Relaxed structures: Fm-3m TiC(100) on Pm-3m Ba3SnO(110)

9 cells of TiC(100) on 2 of Ba3SnO(110), with [02-1] along [1-11]; the film is strained by +2.6% and −3.2% in the plane and +0.3% along its normal. The learned potential PET-MAD placed the film on the substrate, for up to three pairs of terminations. DFT then relaxed up to 6 Å on each side of the interface, with the rest of the substrate held and the rest of the film rigid, and the same atoms of each slab alone.

The interface (18 Ba, 54 C, 6 O, 6 Sn and 54 Ti atoms), relaxed in r2SCAN+rVV10:
138
Lattice="5.4378 7.6901 0 -5.4378 7.6901 0 0 0 38.4" pbc="T T F"
Ba -2.723 6.254 7.062
Ba 2.715 6.254 7.062
Ba -0.005 3.695 8.411
Ba -0.005 11.385 8.411
O -2.721 4.202 8.508
O 2.717 4.202 8.508
Sn -0.002 7.58 8.728
Sn -0.002 15.27 8.728
Ba -2.719 9.461 10.279
Ba 2.719 9.461 10.279
Ba -2.719 5.558 10.694
Ba 2.719 5.558 10.694
Ba 0 0 12.402
Sn 0 3.845 12.402
O -2.719 7.69 12.402
Ba 0 7.69 12.402
O 2.719 7.69 12.402
Sn 0 11.535 12.402
Ba -2.635 5.549 14.331
Ba 2.708 5.582 14.354
Ba -2.769 9.531 14.37
Ba 2.717 9.669 14.643
Sn -0.099 7.686 15.947
Sn 0.027 15.195 15.922
O -2.273 4.021 16.297
O 2.64 4.13 16.491
Ba 0.114 3.419 17.157
Ba -0.587 11.012 17.352
Ba -2.738 6.059 17.76
Ba 2.645 6.551 17.755
C 0.369 3.882 20.407
C -0.83 10.723 20.406
C 1.588 12.44 20.435
C 2.796 5.605 20.47
C -1.45 6.449 20.48
C 0.995 8.153 20.484
C -3.252 9.008 20.48
C 3.4 9.863 20.501
C -0.237 14.999 20.522
Ti 0.073 1.737 20.629
Ti 0.66 6.029 20.628
Ti -1.133 8.58 20.594
Ti 1.298 10.287 20.618
Ti -2.948 11.149 20.6
Ti -0.529 12.876 20.634
Ti -1.738 4.301 20.65
Ti -3.571 6.898 20.697
Ti 3.097 7.751 20.703
C 0.075 1.757 22.692
Ti 0.379 3.884 22.738
C -1.738 4.313 22.691
Ti 2.788 5.59 22.737
C 0.674 6.02 22.681
Ti -1.437 6.453 22.736
C -3.554 6.881 22.711
C 3.092 7.736 22.717
Ti 0.971 8.164 22.735
C -1.134 8.591 22.672
Ti -3.247 9.025 22.735
Ti 3.399 9.874 22.749
C 1.277 10.3 22.679
Ti -0.831 10.721 22.725
C -2.948 11.152 22.667
Ti 1.58 12.427 22.747
C -0.529 12.854 22.686
Ti -0.231 14.999 22.756
Ti 0.075 1.754 24.883
C 0.376 3.889 24.852
Ti -1.739 4.317 24.884
C 2.792 5.595 24.856
Ti 0.676 6.025 24.879
C -1.436 6.452 24.858
Ti -3.551 6.881 24.887
Ti 3.091 7.733 24.887
C 0.977 8.162 24.857
Ti -1.136 8.59 24.877
C -3.249 9.018 24.857
C 3.394 9.871 24.862
Ti 1.28 10.296 24.882
C -0.835 10.723 24.85
Ti -2.946 11.151 24.879
C 1.583 12.432 24.856
Ti -0.533 12.858 24.881
C -0.229 14.996 24.865
C 0.073 1.752 27.039
Ti 0.374 3.889 27.031
C -1.739 4.315 27.039
Ti 2.791 5.598 27.031
C 0.678 6.024 27.039
Ti -1.438 6.452 27.031
C -3.552 6.879 27.039
C 3.094 7.733 27.039
Ti 0.978 8.161 27.031
C -1.135 8.587 27.039
Ti -3.251 9.016 27.031
Ti 3.395 9.87 27.031
C 1.282 10.296 27.039
Ti -0.834 10.725 27.031
C -2.948 11.151 27.039
Ti 1.583 12.433 27.031
C -0.531 12.86 27.039
Ti -0.23 14.997 27.031
Ti 0.072 1.752 29.177
C 0.374 3.888 29.194
Ti -1.741 4.315 29.177
C 2.791 5.597 29.194
Ti 0.676 6.024 29.177
C -1.439 6.451 29.194
Ti -3.553 6.879 29.177
Ti 3.093 7.733 29.177
C 0.978 8.16 29.194
Ti -1.137 8.588 29.177
C -3.251 9.014 29.194
C 3.395 9.869 29.194
Ti 1.28 10.297 29.177
C -0.834 10.723 29.194
Ti -2.949 11.151 29.177
C 1.582 12.432 29.194
Ti -0.532 12.86 29.177
C -0.23 14.996 29.194
Ti 0.374 3.887 31.268
Ti 2.791 5.596 31.268
Ti -1.438 6.45 31.268
Ti 0.979 8.159 31.268
Ti -3.251 9.014 31.268
Ti 3.395 9.868 31.268
Ti -0.834 10.722 31.268
Ti 1.583 12.431 31.268
Ti -0.23 14.995 31.268
C 0.072 1.752 31.37
C -1.74 4.316 31.37
C 0.676 6.025 31.37
C -3.553 6.879 31.37
C 3.093 7.734 31.37
C -1.136 8.588 31.37
C 1.281 10.297 31.37
C -2.949 11.151 31.37
C -0.532 12.86 31.37

The strained slab of Fm-3m TiC(100) alone (54 C and 54 Ti atoms), relaxed in r2SCAN+rVV10:
108
Lattice="5.4378 7.6901 0 -5.4378 7.6901 0 0 0 24" pbc="T T F"
C 0.377 3.889 6.562
C 2.794 5.598 6.562
C -1.435 6.452 6.562
C 0.981 8.161 6.562
C -3.248 9.016 6.562
C 3.398 9.87 6.562
C -0.831 10.725 6.562
C 1.586 12.433 6.562
C -0.227 14.997 6.562
Ti 0.076 1.752 6.664
Ti -1.737 4.316 6.664
Ti 0.68 6.025 6.664
Ti -3.549 6.879 6.664
Ti 3.097 7.734 6.664
Ti -1.132 8.588 6.664
Ti 1.284 10.297 6.664
Ti -2.945 11.151 6.664
Ti -0.528 12.86 6.664
C 0.076 1.752 8.742
C -1.737 4.316 8.742
C 0.68 6.025 8.742
C -3.549 6.879 8.742
C 3.097 7.734 8.742
C -1.133 8.588 8.742
C 1.284 10.297 8.742
C -2.945 11.152 8.742
C -0.528 12.861 8.742
Ti 0.378 3.889 8.773
Ti 2.795 5.598 8.773
Ti -1.435 6.452 8.773
Ti 0.982 8.161 8.773
Ti -3.247 9.015 8.773
Ti 3.399 9.87 8.773
Ti -0.831 10.724 8.773
Ti 1.586 12.433 8.773
Ti -0.226 14.997 8.773
Ti 0.076 1.753 10.922
C 0.378 3.889 10.907
Ti -1.737 4.316 10.922
C 2.795 5.597 10.907
Ti 0.68 6.025 10.922
C -1.435 6.452 10.907
Ti -3.549 6.879 10.922
Ti 3.097 7.734 10.922
C 0.982 8.161 10.907
Ti -1.132 8.588 10.922
C -3.247 9.015 10.907
C 3.399 9.87 10.907
Ti 1.284 10.297 10.922
C -0.83 10.724 10.907
Ti -2.945 11.152 10.922
C 1.586 12.433 10.907
Ti -0.528 12.861 10.922
C -0.226 14.996 10.907
C 0.077 1.752 13.087
Ti 0.378 3.889 13.078
C -1.736 4.315 13.087
Ti 2.795 5.598 13.078
C 0.681 6.024 13.087
Ti -1.435 6.452 13.078
C -3.548 6.879 13.087
C 3.098 7.733 13.087
Ti 0.982 8.161 13.078
C -1.132 8.588 13.087
Ti -3.247 9.016 13.078
Ti 3.399 9.87 13.078
C 1.285 10.296 13.087
Ti -0.831 10.725 13.078
C -2.944 11.151 13.087
Ti 1.586 12.434 13.078
C -0.527 12.86 13.087
Ti -0.226 14.997 13.078
Ti 0.075 1.752 15.224
C 0.377 3.888 15.242
Ti -1.737 4.316 15.224
C 2.794 5.597 15.242
Ti 0.68 6.024 15.224
C -1.435 6.451 15.242
Ti -3.55 6.879 15.224
Ti 3.096 7.733 15.224
C 0.982 8.16 15.242
Ti -1.133 8.588 15.224
C -3.248 9.015 15.242
C 3.398 9.869 15.242
Ti 1.284 10.297 15.224
C -0.831 10.723 15.242
Ti -2.946 11.151 15.224
C 1.586 12.432 15.242
Ti -0.529 12.86 15.224
C -0.227 14.996 15.242
Ti 0.378 3.887 17.315
Ti 2.795 5.596 17.315
Ti -1.435 6.45 17.315
Ti 0.982 8.159 17.315
Ti -3.247 9.014 17.315
Ti 3.399 9.868 17.315
Ti -0.83 10.723 17.315
Ti 1.586 12.431 17.315
Ti -0.226 14.995 17.315
C 0.076 1.752 17.418
C -1.737 4.316 17.418
C 0.68 6.025 17.418
C -3.549 6.879 17.418
C 3.097 7.734 17.418
C -1.133 8.588 17.418
C 1.284 10.297 17.418
C -2.945 11.152 17.418
C -0.529 12.861 17.418
